Relaxed structures from a DFT study of Hf vacancy in HfSi (Pnma)

They can include metastable forms and reference structures, such as a clean host or a free molecule. Learned potentials proposed many of the starting structures, and made any amorphous part.

A periodic cell (Hf47Si48), relaxed in r2SCAN:
95
Lattice="6.8676 0 10.4524 6.8676 0 -10.4524 6.8676 11.3133 0" pbc="T T T"
Si 13.442 10.368 -8.568
Hf 11.509 8.484 -8.496
Hf 9.078 2.825 -7.176
Hf 9.098 6.597 -7.183
Si 7.16 0.943 -7.118
Si 14.03 8.483 -7.116
Si 10.599 4.706 -5.965
Si 10.6 8.485 -5.955
Hf 5.671 2.834 -5.881
Hf 12.534 6.589 -5.887
Hf 12.539 10.366 -5.881
Hf 8.074 0.943 -4.563
Hf 8.078 4.709 -4.577
Hf 14.946 8.491 -4.577
Si 10.011 2.811 -4.499
Si 10.008 6.597 -4.502
Si 10.009 10.37 -4.5
Si 16.879 10.389 -4.499
Hf 4.635 0.943 -3.269
Hf 11.497 0.943 -3.261
Si 6.574 2.826 -3.339
Hf 11.505 4.711 -3.273
Si 6.574 6.597 -3.345
Si 13.442 6.602 -3.345
Hf 11.502 8.485 -3.263
Si 13.442 10.373 -3.339
Hf 9.095 2.828 -1.951
Hf 9.099 6.6 -1.958
Hf 15.966 6.6 -1.958
Hf 9.094 10.379 -1.959
Hf 15.963 10.372 -1.951
Si 7.164 0.943 -1.871
Si 7.161 4.713 -1.884
Si 14.031 4.717 -1.889
Si 7.164 8.483 -1.889
Si 14.029 8.487 -1.884
Si 3.75 0.943 -0.712
Si 10.596 0.943 -0.72
Hf 5.666 2.835 -0.663
Hf 12.534 2.828 -0.659
Si 3.71 4.695 -0.709
Si 10.595 4.715 -0.726
Hf 5.659 6.592 -0.656
Hf 12.526 6.608 -0.656
Si 10.578 8.505 -0.709
Si 17.463 8.485 -0.726
Hf 12.534 10.364 -0.663
Hf 19.401 10.372 -0.659
Hf 1.187 0.943 0.647
Hf 14.946 4.705 0.646
Hf 8.078 8.495 0.646
Hf 8.088 0.943 0.655
Si 10.008 2.83 0.731
Hf 8.072 4.706 0.661
Si 10.002 6.601 0.725
Si 16.869 6.599 0.725
Hf 14.939 8.494 0.661
Si 16.876 10.37 0.731
Si 3.218 2.756 0.777
Si 10.085 10.444 0.777
Si 6.483 2.765 1.908
Si 13.442 2.832 1.885
Si 6.583 6.601 1.881
Si 13.451 6.599 1.881
Si 13.351 10.435 1.908
Hf 11.506 0.943 1.956
Hf 4.643 4.718 1.952
Hf 11.509 4.715 1.956
Hf 11.511 8.483 1.952
Si 7.136 0.943 3.343
Hf 9.11 2.825 3.269
Si 7.163 4.696 3.312
Si 14.03 4.717 3.336
Hf 9.098 6.603 3.269
Si 14.03 8.504 3.312
Hf 9.078 10.374 3.276
Hf 15.977 10.375 3.269
Si 3.751 0.943 4.447
Si 10.608 0.943 4.499
Si 10.6 4.715 4.498
Si 10.599 8.494 4.487
Hf 5.672 2.832 4.584
Hf 12.534 6.611 4.565
Hf 12.54 10.368 4.584
Hf 8.079 0.943 5.875
Hf 8.069 4.712 5.872
Hf 14.936 8.488 5.872
Si 10.009 2.829 5.953
Si 10.008 6.603 5.951
Si 6.576 2.826 7.109
Si 13.444 10.374 7.109
Hf 11.502 4.715 7.189
Hf 11.505 8.489 7.179
Hf 9.094 2.821 8.493
Si 7.165 0.943 8.565
